Relaxed point defects in SrSmSbS4 (Pnma)

Each is one defect in a periodic cell, named by the atoms that it adds and removes. Nearby atoms may have rearranged, and its site needn't be the most stable one. Unless it was free, the lattice is the bulk crystal's, which may come from another functional.

Sr in place of one S atom (S47Sb12Sm12Sr13, charge -1, atomic moments summing to 0.5 μB), loosely relaxed in r2SCAN+rVV10:
84
Lattice="11.5226 0 0 0 12.1531 0 0 0 14.4443" pbc="T T T"
S 2.193 7.115 0.125
S 2.355 3.043 0.225
S 2.355 11.183 0.248
Sm 7.247 1.028 1.091
S 5.379 2.996 1.202
S 5.241 7.096 1.224
S 5.367 11.221 1.234
Sm 7.101 9.101 1.334
Sm 7.103 5.114 1.355
Sb 10.736 7.062 1.443
Sb 10.73 11.023 1.632
Sb 10.783 3.128 1.689
Sr 3.275 9.108 2.241
Sr 3.3 5.04 2.298
Sr 3.474 1.072 2.425
S 8.548 3.019 2.733
S 8.622 7.109 2.738
S 8.526 11.182 2.747
S 0.129 5.083 2.982
S 0.145 9.149 2.989
S 11.52 1.01 3.108
S 5.951 8.99 4.013
S 5.944 5.056 4.062
S 2.663 3.061 4.345
S 2.804 7.097 4.36
S 2.796 11.129 4.414
S 5.774 1.12 4.523
Sr 8.866 1.043 5.025
Sr 8.834 5.058 4.971
Sr 8.861 9.132 4.975
Sb 5.165 6.958 5.404
Sm 1.299 1.09 5.662
S 10.969 7.081 5.735
Sm 1.409 5.06 5.786
Sm 1.317 9.108 5.786
Sb 4.958 11.09 5.756
S 10.93 3.081 5.884
S 10.96 11.165 5.857
Sb 4.485 1.75 6.565
S 7.84 7.083 6.911
S 7.827 11.278 7.085
S 7.882 2.943 7.152
S 3.654 9.175 7.297
S 3.712 5.174 7.353
Sm 10.189 7.092 8.398
S 0.58 9.061 8.444
S 0.877 1.039 8.459
Sb 6.597 1.116 8.495
S 0.604 5.157 8.453
Sm 10.252 11.105 8.537
Sm 10.281 3.118 8.571
Sb 6.432 5.098 8.618
Sb 6.443 9.087 8.706
Sr 2.681 7.121 9.321
Sr 2.76 3.236 9.38
Sr 2.752 11.041 9.394
S 8.686 5.154 9.828
S 8.691 9.064 9.825
S 9.161 1.025 10.048
S 5.661 3.19 10.134
S 5.644 10.998 10.149
S 5.646 7.095 10.162
S 11.244 3.674 11.291
S 11.233 10.528 11.258
Sr 0.25 1.023 11.401
S 3.128 1.038 11.515
S 11.484 7.106 11.499
S 3.01 5.113 11.656
S 3.007 9.113 11.655
Sr 8.415 3.126 12.063
Sr 8.443 7.102 12.127
Sr 8.41 11.091 12.068
S 6.435 1.031 12.888
Sm 4.569 3.028 12.913
Sb 0.822 5.197 12.907
Sb 0.824 9.019 12.899
Sm 4.565 11.192 12.915
Sm 4.515 7.105 13.014
S 6.419 5.098 13.055
S 6.408 9.113 13.052
S 9.509 1.026 14.021
S 9.519 5.142 14.349
S 9.511 9.121 14.348
Sb 0.948 1.036 14.399

Sr in place of one S atom (S47Sb12Sm12Sr13, charge -3, atomic moments summing to 0.5 μB), loosely relaxed in r2SCAN+rVV10:
84
Lattice="11.5226 0 0 0 12.1531 0 0 0 14.4443" pbc="T T T"
S 2.229 7.095 0.149
S 2.36 3.01 0.257
S 2.361 11.186 0.258
Sm 7.212 1.008 1.217
S 5.374 3.037 1.214
S 5.282 7.087 1.224
S 5.372 11.135 1.214
Sm 7.164 5.097 1.342
Sm 7.166 9.075 1.341
Sb 10.764 7.089 1.413
Sb 10.833 3.096 1.648
Sb 10.838 11.09 1.656
Sr 3.312 5.074 2.256
Sr 3.311 9.102 2.254
Sr 3.469 1.011 2.36
S 8.624 3.006 2.745
S 8.677 7.085 2.743
S 8.625 11.165 2.747
S 0.215 5.006 2.98
S 0.213 9.168 2.98
S 0.165 1.01 3.084
S 6.013 5.194 3.996
S 6.016 8.985 3.994
S 5.999 1.013 4.126
S 2.868 3.036 4.395
S 2.865 7.089 4.391
S 2.865 11.14 4.394
Sr 8.932 5.047 4.977
Sr 8.931 9.122 4.977
Sr 8.869 1.008 5.097
Sb 5.26 7.089 5.445
Sb 5.126 2.952 5.75
S 11.052 7.089 5.722
Sb 5.121 11.228 5.749
Sm 1.43 1.012 5.801
Sm 1.4 5.041 5.785
Sm 1.398 9.136 5.785
S 11.029 3.015 5.857
S 11.026 11.164 5.858
S 7.879 7.082 6.862
S 7.839 3.125 6.968
S 7.833 11.039 6.973
S 3.742 4.989 7.301
S 3.739 9.197 7.303
Sb 4.147 1.008 7.511
S 0.588 5.123 8.436
Sm 10.182 7.086 8.371
S 0.586 9.054 8.436
S 0.64 1.012 8.524
Sm 10.146 3.082 8.499
Sm 10.145 11.093 8.5
Sb 6.435 5.016 8.773
Sb 6.435 9.163 8.769
Sr 2.715 7.091 9.294
Sr 2.711 3.149 9.452
Sr 2.705 11.035 9.453
S 8.71 5.152 9.862
S 8.71 9.022 9.859
S 8.97 1.014 9.966
S 5.611 7.086 10.222
S 5.652 10.972 10.248
S 5.654 3.205 10.253
Sr 0.051 1.013 11.335
S 11.212 3.682 11.302
S 11.209 10.498 11.298
S 11.493 7.092 11.508
S 2.99 1.015 11.635
S 2.991 5.113 11.661
S 2.989 9.068 11.66
Sr 8.323 3.057 11.997
Sr 8.323 11.123 11.993
Sr 8.455 7.09 12.144
Sm 4.568 3.029 12.898
Sb 0.814 5.177 12.908
Sb 0.813 9.008 12.909
Sm 4.565 11.152 12.897
S 6.383 1.013 12.986
Sm 4.539 7.093 13.009
S 6.45 5.098 13.093
S 6.451 9.085 13.09
S 9.45 1.01 14.048
Sb 0.971 1.023 14.253
S 9.564 9.011 14.347
S 9.565 5.147 14.353

Sr in place of one Sb atom (S48Sb11Sm12Sr13, charge -1), relaxed in r2SCAN+rVV10:
84
Lattice="11.5226 0 0 0 12.1531 0 0 0 14.4443" pbc="T T T"
S 2.085 7.089 0.128
S 2.056 11.095 0.146
S 2.054 3.07 0.154
S 5.192 3.023 1.315
S 5.196 7.086 1.335
S 5.19 11.151 1.313
Sm 7.078 1.009 1.384
Sm 7.055 5.056 1.391
Sm 7.055 9.114 1.39
Sb 10.762 3.063 1.6
Sb 10.75 7.086 1.553
Sb 10.759 11.108 1.603
Sr 3.106 1.012 2.179
Sr 3.097 5.058 2.158
Sr 3.098 9.112 2.159
S 8.543 3.033 2.812
S 8.549 7.086 2.796
S 8.544 11.138 2.812
S 0.114 1.008 3.05
S 0.105 5.074 3.052
S 0.104 9.104 3.051
S 5.88 1.013 4.185
S 5.875 5.065 4.187
S 5.876 9.118 4.185
S 2.779 3.032 4.424
S 2.786 7.088 4.414
S 2.78 11.144 4.421
Sr 8.86 5.058 5.039
Sr 8.859 9.112 5.04
Sr 8.861 1.008 5.056
Sb 4.982 7.09 5.649
Sb 4.979 3.036 5.651
Sb 4.977 11.141 5.651
Sm 1.298 1.01 5.846
Sm 1.3 5.066 5.823
Sm 1.303 9.111 5.824
S 10.942 3.036 5.907
S 10.939 7.09 5.875
S 10.943 11.139 5.909
S 7.824 3.022 7.143
S 7.831 7.083 7.095
S 7.825 11.144 7.144
S 3.712 1.016 7.304
S 3.703 5.058 7.29
S 3.703 9.127 7.295
S 0.603 5.078 8.508
S 0.603 9.092 8.512
S 0.585 1.011 8.561
Sm 10.239 3.059 8.63
Sm 10.231 7.083 8.581
Sm 10.241 11.115 8.632
Sb 6.558 1.009 8.809
Sb 6.536 5.07 8.779
Sb 6.536 9.101 8.779
Sr 2.666 3.023 9.447
Sr 2.672 7.087 9.392
Sr 2.665 11.16 9.447
S 8.762 1.011 10.033
S 8.722 5.089 9.996
S 8.724 9.081 9.994
S 5.691 3.073 10.25
S 5.64 7.085 10.254
S 5.69 11.096 10.25
S 11.326 3.215 11.35
S 11.396 7.086 11.376
S 11.328 10.96 11.352
S 3.147 1.013 11.58
S 2.983 5.073 11.642
S 2.986 9.102 11.637
Sr 8.411 3.063 12.245
Sr 8.414 11.112 12.245
Sr 8.407 7.088 12.255
Sb 0.736 5.066 12.809
Sb 0.751 9.119 12.823
Sr 0.661 1.012 13.031
Sm 4.446 3.008 13.04
Sm 4.447 11.17 13.036
S 6.387 1.012 13.137
S 6.339 5.065 13.13
Sm 4.447 7.09 13.078
S 6.34 9.113 13.128
S 9.497 1.015 14.359
S 9.466 5.067 14.371
S 9.466 9.106 14.371

Sm in place of one S atom (S47Sb12Sm13Sr12, charge +1), loosely relaxed in r2SCAN+rVV10:
84
Lattice="11.5226 0 0 0 12.1531 0 0 0 14.4443" pbc="T T T"
S 9.385 1.01 0.015
S 9.467 5.109 0.003
S 9.465 9.059 0.001
S 2.069 11.225 0.048
S 2.063 2.964 0.051
S 2.066 7.095 0.201
S 5.16 3.06 1.298
S 5.16 11.112 1.295
Sm 7 1.008 1.394
Sm 7.04 5.073 1.424
S 5.165 7.087 1.396
Sm 7.041 9.098 1.422
Sb 10.717 3.015 1.605
Sb 10.749 7.093 1.626
Sb 10.718 11.168 1.605
Sr 3.057 1.013 2.156
Sr 3.068 5.059 2.192
Sr 3.068 9.118 2.194
S 8.513 3.026 2.815
S 8.519 7.085 2.842
S 8.514 11.146 2.814
S 0.069 1.01 3.089
S 0.075 5.028 3.083
S 0.075 9.148 3.083
S 5.628 1.014 3.913
S 5.839 5.032 4.162
S 5.837 9.152 4.158
S 2.69 3.035 4.402
S 2.711 7.089 4.398
S 2.687 11.144 4.4
Sr 8.95 1.01 4.978
Sr 8.866 5.05 5.024
Sr 8.869 9.121 5.019
Sb 4.949 11.137 5.43
Sb 4.942 3.067 5.452
Sb 4.824 7.097 5.733
Sm 1.245 5.077 5.837
Sm 1.248 9.102 5.838
Sm 1.282 1.014 5.93
S 10.869 7.09 5.927
S 10.948 3.029 5.98
S 10.948 11.15 5.98
S 7.922 3.08 7.113
S 7.923 11.081 7.113
S 7.758 7.089 7.19
Sb 6.392 1.006 7.292
S 3.699 5.128 7.254
S 3.695 9.033 7.261
S 3.551 1.021 7.537
S 0.558 5.111 8.536
S 0.558 9.066 8.537
S 0.538 1.01 8.659
Sm 10.227 3.043 8.716
Sm 10.18 7.087 8.65
Sm 10.227 11.132 8.716
Sb 6.522 5.168 8.805
Sb 6.523 9.019 8.795
Sr 2.638 7.089 9.425
Sr 2.493 3.112 9.481
Sr 2.494 11.069 9.479
S 8.689 5.058 10.079
S 8.688 9.118 10.078
S 5.631 7.09 10.249
Sm 6.278 1.017 10.293
S 8.91 1.012 10.266
S 5.269 3.427 10.331
S 5.27 10.758 10.326
S 11.502 3.186 11.399
S 11.365 7.091 11.443
S 11.504 11 11.4
S 2.931 5.152 11.733
S 2.931 9.028 11.732
Sr 8.418 7.088 12.317
Sr 8.692 3.083 12.438
Sr 8.691 11.09 12.434
Sb 1.245 1.011 12.802
Sb 0.733 5.103 12.896
Sb 0.732 9.074 12.896
S 6.257 1.015 13.045
Sm 4.449 3.164 13.095
Sm 4.45 11.022 13.09
S 6.376 5.087 13.168
Sm 4.452 7.09 13.158
S 6.375 9.093 13.165

Sm in place of one S atom (S47Sb12Sm13Sr12, charge +3), loosely relaxed in r2SCAN+rVV10:
84
Lattice="11.5226 0 0 0 12.1531 0 0 0 14.4443" pbc="T T T"
S 2.089 3.633 0.066
S 2.08 10.555 0.063
Sb 1.899 1.022 0.21
Sm 7.196 1.009 1.243
S 5.274 3.017 1.291
Sm 7.086 5.049 1.348
S 5.168 7.089 1.304
Sm 7.083 9.128 1.347
S 5.271 11.158 1.291
Sb 10.79 3.239 1.449
Sb 10.785 10.949 1.447
Sb 10.705 7.093 1.548
Sr 3.219 5.087 2.277
Sr 3.207 9.087 2.267
S 0.571 1.02 2.613
Sr 3.725 1.009 2.68
S 8.637 2.991 2.721
S 8.635 11.187 2.727
S 8.496 7.089 2.771
S 0.099 5.078 3.004
S 0.094 9.105 3.005
S 5.875 4.97 4.234
S 5.871 9.211 4.233
S 6.004 1.019 4.354
S 2.725 7.09 4.417
S 2.842 3.118 4.452
S 2.839 11.058 4.45
Sr 8.857 5.045 4.96
Sr 8.854 9.127 4.962
Sr 8.813 1.011 5.093
Sm 1.307 1.014 5.488
Sb 5.045 3.128 5.734
Sb 4.884 7.09 5.724
Sb 5.036 11.048 5.736
Sm 1.269 5.06 5.801
S 10.88 7.088 5.805
Sm 1.265 9.119 5.8
S 10.958 2.929 5.913
S 10.958 11.252 5.912
S 7.74 3.156 7.042
S 7.739 11.019 7.042
S 7.706 7.082 7.093
S 3.699 5.167 7.282
S 3.699 9.022 7.28
S 2.981 1.013 7.546
S 0.551 5.074 8.418
S 0.553 9.101 8.416
Sm 10.051 3.198 8.525
Sm 10.201 7.089 8.505
Sm 10.05 10.976 8.524
Sb 6.472 5.141 8.727
Sb 6.473 9.032 8.725
Sb 6.4 1.007 8.782
Sr 2.591 7.09 9.37
Sr 2.626 3.124 9.477
Sr 2.623 11.057 9.478
S 8.732 1.009 9.816
S 8.665 5.128 9.932
S 8.665 9.047 9.932
S 5.622 2.986 10.224
S 5.602 7.089 10.233
S 5.62 11.182 10.223
S 11.297 3.214 11.01
S 11.301 10.959 11.008
S 11.377 7.089 11.191
S 3.013 5.113 11.573
S 3.013 9.068 11.573
S 2.855 1.015 11.817
Sr 8.292 3.08 12.104
Sr 8.292 11.098 12.104
Sr 8.422 7.089 12.205
Sm 0.101 1.01 12.339
Sb 0.788 5.2 12.737
Sb 0.789 8.98 12.738
S 6.341 1.012 13.046
Sm 4.448 7.092 13.031
Sm 4.456 3.038 13.062
S 6.342 5.08 13.097
S 6.344 9.101 13.096
Sm 4.45 11.143 13.062
S 9.505 1.009 14.071
S 9.487 5.064 14.314
S 1.877 7.09 14.339
S 9.488 9.121 14.315

Sm in place of one S atom (S47Sb12Sm13Sr12, charge +5), loosely relaxed in r2SCAN+rVV10:
84
Lattice="11.5226 0 0 0 12.1531 0 0 0 14.4443" pbc="T T T"
S 2.087 7.091 0.099
S 2.085 11.305 0.249
S 2.084 2.877 0.251
S 5.194 3.021 1.236
S 5.195 11.158 1.234
Sm 7.111 1.011 1.323
Sm 7.063 5.054 1.339
Sm 7.062 9.121 1.337
S 5.193 7.089 1.385
Sb 10.72 3.232 1.629
Sb 10.678 7.093 1.552
Sb 10.72 10.953 1.629
Sr 3.284 1.011 2.323
Sr 3.154 5.049 2.257
Sr 3.154 9.127 2.254
S 8.522 3.039 2.76
S 8.487 7.088 2.783
S 8.521 11.137 2.76
S 0.127 1.011 2.909
S 0.123 5.108 3.047
S 0.119 9.073 3.048
S 5.909 1.016 4.116
S 5.862 4.885 4.224
S 5.858 9.297 4.22
S 2.775 7.09 4.399
S 2.82 3.004 4.516
S 2.82 11.175 4.515
Sr 8.833 1.011 4.99
Sr 8.841 5.081 4.989
Sr 8.839 9.093 4.989
Sm 1.072 1.013 5.476
Sb 5.104 3.027 5.605
Sb 5.1 11.153 5.606
Sb 4.899 7.091 5.748
S 10.904 3.085 5.803
Sm 1.306 5.089 5.802
S 10.915 7.089 5.844
Sm 1.303 9.091 5.801
S 10.901 11.096 5.802
S 7.816 3.032 7.074
S 7.787 7.087 7.09
S 7.815 11.14 7.079
S 3.783 8.983 7.248
S 3.783 5.205 7.251
S 0.983 1.011 8.308
Sm 10.227 3.18 8.448
Sm 10.229 10.994 8.448
S 0.665 5.098 8.477
Sm 10.254 7.088 8.512
S 0.667 9.078 8.476
Sb 6.663 1.007 8.742
Sb 6.589 5.132 8.737
Sb 6.591 9.037 8.734
Sr 2.895 3.252 9.354
Sr 2.707 7.091 9.435
Sr 2.895 10.932 9.352
S 8.966 1.012 9.896
S 8.777 5.107 9.918
S 8.777 9.069 9.92
S 5.782 3.011 10.216
S 5.696 7.086 10.245
S 5.781 11.161 10.215
Sm 0.341 1.012 10.912
S 11.273 3.491 11.29
S 11.27 10.686 11.287
S 3.031 1.015 11.464
S 11.484 7.088 11.459
S 3.03 5.066 11.702
S 3.028 9.118 11.702
Sr 8.448 3.11 12.18
Sr 8.412 7.09 12.199
Sr 8.449 11.072 12.181
Sb 0.815 5.198 12.906
Sb 0.812 8.981 12.905
Sm 4.553 2.989 12.972
Sm 4.551 11.194 12.971
S 6.512 1.015 13.074
S 6.373 5.054 13.087
Sm 4.523 7.093 13.085
S 6.375 9.129 13.084
Sb 0.849 1.016 13.786
S 9.753 1.011 14.186
S 9.49 5.096 14.354
S 9.491 9.077 14.354

Sm in place of one S atom (S47Sb12Sm13Sr12, charge -1), loosely relaxed in r2SCAN+rVV10:
84
Lattice="11.5226 0 0 0 12.1531 0 0 0 14.4443" pbc="T T T"
S 2.334 3.112 0.123
S 2.173 7.117 0.067
S 2.33 11.143 0.162
Sm 7.259 1.028 1.029
S 5.368 2.97 1.168
S 5.226 7.092 1.189
S 5.36 11.236 1.202
Sm 7.101 5.1 1.327
Sm 7.105 9.104 1.297
Sb 10.703 7.063 1.415
Sb 10.834 3.045 1.744
Sb 10.785 11.116 1.7
Sr 3.266 9.124 2.203
Sr 3.391 1.066 2.319
Sr 3.289 5.012 2.269
S 8.526 3.004 2.699
S 8.601 7.108 2.716
S 8.5 11.192 2.712
S 0.118 5.073 2.984
S 0.146 9.167 2.99
S 11.36 0.996 3.262
S 5.943 5.05 4.027
S 5.947 8.99 3.97
S 2.623 3.024 4.314
S 2.811 7.093 4.324
S 2.785 11.144 4.389
S 5.723 1.151 4.522
Sr 8.844 5.053 4.936
Sr 8.866 9.137 4.936
Sr 8.813 1.043 5.016
Sb 5.171 6.965 5.361
Sm 1.277 1.083 5.68
S 10.976 7.08 5.725
Sb 4.956 11.088 5.707
Sm 1.411 5.056 5.757
Sm 1.319 9.104 5.763
S 10.922 3.084 5.898
S 10.947 11.152 5.872
Sb 4.468 1.704 6.591
S 7.853 7.09 6.888
S 7.865 2.94 7.144
S 7.807 11.279 7.083
S 3.729 5.181 7.324
S 3.669 9.151 7.261
S 0.613 5.149 8.439
Sm 10.195 7.087 8.388
S 0.583 9.067 8.436
S 0.859 1.043 8.507
Sb 6.592 1.121 8.501
Sm 10.245 11.093 8.525
Sm 10.266 3.141 8.558
Sb 6.425 5.114 8.595
Sb 6.447 9.084 8.678
Sr 2.78 3.255 9.334
Sr 2.678 7.12 9.301
Sr 2.773 11.024 9.333
S 8.69 5.16 9.821
S 8.7 9.061 9.813
S 9.232 1.03 10.071
S 5.662 3.207 10.12
S 5.646 7.095 10.139
S 5.641 10.99 10.126
S 11.281 3.598 11.285
S 11.272 10.605 11.251
Sm 0.289 1.022 11.383
S 3.084 1.037 11.406
S 11.494 7.109 11.463
S 3.017 5.122 11.619
S 3.005 9.111 11.617
Sr 8.405 3.137 12.041
Sr 8.403 11.08 12.041
Sr 8.469 7.107 12.137
S 6.412 1.026 12.827
Sm 4.553 3.039 12.886
Sb 0.862 5.206 12.918
Sb 0.852 9.006 12.912
Sm 4.54 11.18 12.891
S 6.413 5.095 13.033
Sm 4.529 7.11 12.976
S 6.4 9.123 13.025
S 9.526 1.025 13.904
Sb 0.853 1.048 14.343
S 9.53 5.156 14.321
S 9.521 9.09 14.311

Sm in place of one S atom (S47Sb12Sm13Sr12, charge -3), relaxed in r2SCAN+rVV10:
84
Lattice="11.5226 0 0 0 12.1531 0 0 0 14.4443" pbc="T T T"
S 9.528 0.999 0.028
S 9.441 5.045 0.002
S 9.438 9.105 0.003
S 1.899 3.199 0.308
S 2.046 7.089 0.319
S 1.923 10.97 0.29
Sm 7.065 1.013 1.392
S 5.155 3.024 1.357
Sm 7.033 5.047 1.443
Sm 7.033 9.121 1.442
S 5.164 11.152 1.358
Sb 10.804 3.03 1.545
S 5.18 7.085 1.451
Sb 10.786 11.193 1.545
Sb 10.807 7.107 1.647
Sr 2.971 1.009 2.066
Sr 3.07 5.065 2.243
Sr 3.073 9.104 2.243
S 8.507 3.018 2.825
S 8.515 7.085 2.828
S 8.511 11.156 2.823
S 0.079 1.01 3.098
S 0.053 5.078 3.124
S 0.056 9.095 3.124
S 5.62 1.008 3.954
S 5.836 5.01 4.218
S 5.837 9.163 4.214
S 2.684 3.011 4.435
S 2.732 7.083 4.448
S 2.683 11.155 4.432
Sr 8.957 1.008 4.97
Sr 8.87 5.051 5.009
Sr 8.872 9.114 5.008
Sb 4.948 2.983 5.49
Sb 4.935 11.151 5.502
Sm 1.237 5.075 5.85
Sb 4.837 7.069 5.785
Sm 1.238 9.093 5.849
Sm 1.244 1.008 5.941
S 10.895 7.086 5.917
S 10.932 3.039 5.992
S 10.932 11.128 5.993
S 7.931 3.019 7.087
S 7.839 7.081 7.064
S 7.931 11.149 7.087
S 3.635 5.181 7.294
S 3.645 9.022 7.282
Sb 6.407 1.008 7.422
S 3.502 1.016 7.512
S 0.505 5.097 8.528
S 0.508 9.072 8.532
S 0.467 1.008 8.635
Sm 10.143 7.083 8.632
Sm 10.173 3.012 8.795
Sb 6.474 5.156 8.783
Sb 6.477 9.015 8.78
Sm 10.177 11.156 8.797
Sr 2.465 3.135 9.492
Sr 2.541 7.092 9.479
Sr 2.473 11.047 9.486
S 8.627 5.085 10.052
S 8.629 9.083 10.051
S 8.661 1.007 10.221
S 5.582 7.087 10.192
S 5.31 3.591 10.313
S 5.318 10.587 10.31
Sm 5.805 1.014 10.408
S 11.335 3.21 11.43
S 11.283 7.091 11.388
S 11.337 10.973 11.435
Sb 2.89 1.014 11.762
S 2.868 5.176 11.758
S 2.871 9.006 11.758
Sr 8.396 7.085 12.335
Sr 8.57 3.053 12.404
Sr 8.567 11.116 12.404
Sb 0.617 5.046 12.863
Sb 0.631 9.151 12.881
S 6.386 1.02 13.113
Sm 4.295 3.177 13.185
S 6.335 5.119 13.2
Sm 4.373 7.091 13.227
S 6.336 9.06 13.2
Sm 4.301 11.007 13.184

Sm in place of one S atom (S47Sb12Sm13Sr12, charge +2, atomic moments summing to 0.4 μB), loosely relaxed in r2SCAN+rVV10:
84
Lattice="11.5226 0 0 0 12.1531 0 0 0 14.4443" pbc="T T T"
S 2.075 3.621 0.065
S 2.073 10.56 0.059
Sb 1.915 1.017 0.161
Sm 7.188 1.011 1.244
S 5.265 3.021 1.294
S 5.178 7.088 1.313
S 5.262 11.157 1.293
Sm 7.084 5.056 1.353
Sm 7.08 9.121 1.354
Sb 10.798 3.217 1.459
Sb 10.696 7.092 1.517
Sb 10.793 10.971 1.461
Sr 3.21 5.087 2.269
Sr 3.203 9.087 2.264
S 0.55 1.018 2.641
Sr 3.682 1.011 2.671
S 8.628 2.997 2.718
S 8.625 11.182 2.722
S 8.505 7.089 2.778
S 0.099 5.071 2.99
S 0.093 9.112 2.991
S 5.878 4.986 4.228
S 5.875 9.199 4.225
S 5.997 1.019 4.329
S 2.737 7.09 4.411
S 2.837 3.106 4.464
S 2.834 11.073 4.462
Sr 8.861 5.04 4.976
Sr 8.857 9.133 4.979
Sr 8.824 1.012 5.073
Sm 1.309 1.014 5.608
Sb 5.048 3.117 5.723
Sb 4.894 7.089 5.726
Sb 5.039 11.059 5.726
Sm 1.271 5.061 5.788
S 10.885 7.089 5.799
Sm 1.268 9.118 5.788
S 10.958 2.965 5.852
S 10.958 11.217 5.853
S 7.763 3.115 7.037
S 7.762 11.058 7.04
S 7.712 7.085 7.085
S 3.697 5.155 7.279
S 3.696 9.035 7.278
S 3.177 1.013 7.525
S 0.556 5.064 8.409
S 0.555 9.112 8.409
Sm 10.115 3.095 8.501
Sm 10.192 7.087 8.5
Sm 10.114 11.079 8.502
Sb 6.504 5.123 8.725
Sb 6.503 9.051 8.722
Sb 6.405 1.01 8.825
Sr 2.597 7.09 9.365
Sr 2.597 3.101 9.472
Sr 2.592 11.08 9.473
S 8.712 1.011 9.895
S 8.682 5.102 9.926
S 8.681 9.074 9.926
S 5.597 3.005 10.234
S 5.629 7.088 10.226
S 5.596 11.166 10.232
S 11.275 3.303 11.078
S 11.275 10.868 11.083
S 11.374 7.087 11.184
S 3.002 5.109 11.575
S 3.002 9.068 11.575
S 2.808 1.014 11.826
Sr 8.275 3.087 12.091
Sr 8.275 11.091 12.092
Sr 8.401 7.09 12.175
Sm 0.036 1.011 12.265
Sb 0.771 5.204 12.745
Sb 0.774 8.973 12.748
Sm 4.44 7.091 13.036
S 6.323 1.013 13.053
Sm 4.447 3.038 13.062
S 6.332 5.079 13.104
S 6.332 9.102 13.104
Sm 4.445 11.144 13.06
S 9.492 1.013 14.057
S 9.48 5.081 14.315
S 9.477 9.104 14.319
S 1.935 7.087 14.4

Sm in place of one S atom (S47Sb12Sm13Sr12, charge +4, atomic moments summing to 0.6 μB), loosely relaxed in r2SCAN+rVV10:
84
Lattice="11.5226 0 0 0 12.1531 0 0 0 14.4443" pbc="T T T"
S 2.091 7.092 0.097
S 2.238 2.997 0.197
S 2.221 11.218 0.197
Sm 7.136 1.008 1.239
S 5.263 3.024 1.241
S 5.256 11.151 1.237
Sm 7.086 5.057 1.336
Sm 7.083 9.118 1.334
S 5.208 7.089 1.386
Sb 10.684 7.094 1.535
Sb 10.727 3.187 1.613
Sb 10.722 10.995 1.606
Sr 3.182 5.034 2.241
Sr 3.172 9.145 2.231
Sr 3.318 1.015 2.303
S 8.547 3.034 2.753
S 8.507 7.087 2.795
S 8.544 11.139 2.755
S 0.101 1.012 3.004
S 0.136 5.065 3.017
S 0.131 9.111 3.017
S 5.922 1.016 4.12
S 5.879 4.875 4.235
S 5.874 9.307 4.231
S 2.779 7.091 4.381
S 2.832 2.986 4.522
S 2.831 11.192 4.516
Sr 8.861 1.01 4.973
Sr 8.858 5.067 4.991
Sr 8.856 9.104 4.989
Sm 1.097 1.012 5.56
Sb 5.12 3.012 5.608
Sb 5.113 11.167 5.606
S 10.92 3.077 5.83
Sm 1.311 5.084 5.786
Sb 4.889 7.092 5.754
S 10.932 7.088 5.814
Sm 1.307 9.094 5.783
S 10.917 11.103 5.828
S 7.808 7.088 7.048
S 7.833 3.001 7.07
S 7.831 11.171 7.075
S 3.764 5.206 7.246
S 3.762 8.981 7.241
S 0.893 1.01 8.429
Sm 10.238 3.151 8.487
S 0.653 5.099 8.461
Sm 10.241 7.087 8.49
S 0.653 9.076 8.458
Sm 10.239 11.022 8.486
Sb 6.662 1.001 8.717
Sb 6.576 5.123 8.72
Sb 6.58 9.038 8.713
Sr 2.849 3.233 9.367
Sr 2.687 7.093 9.42
Sr 2.852 10.951 9.363
S 8.922 1.011 9.916
S 8.759 5.111 9.903
S 8.758 9.062 9.902
S 5.754 3.046 10.174
S 5.686 7.084 10.215
S 5.754 11.126 10.172
Sm 0.361 1.011 11.174
S 11.23 3.517 11.28
S 11.226 10.657 11.275
S 3.043 1.015 11.436
S 11.481 7.09 11.453
S 3.029 5.084 11.665
S 3.028 9.103 11.666
Sr 8.399 3.097 12.172
Sr 8.431 7.089 12.191
Sr 8.394 11.08 12.166
Sb 0.832 5.187 12.896
Sb 0.828 8.994 12.892
S 6.397 1.014 12.991
Sm 4.543 3.004 12.965
Sm 4.534 11.184 12.965
S 6.383 5.078 13.086
Sm 4.518 7.092 13.079
S 6.381 9.108 13.083
S 9.46 0.997 14.116
Sb 0.798 1.038 14.152
S 9.516 5.092 14.362
S 9.517 9.075 14.361
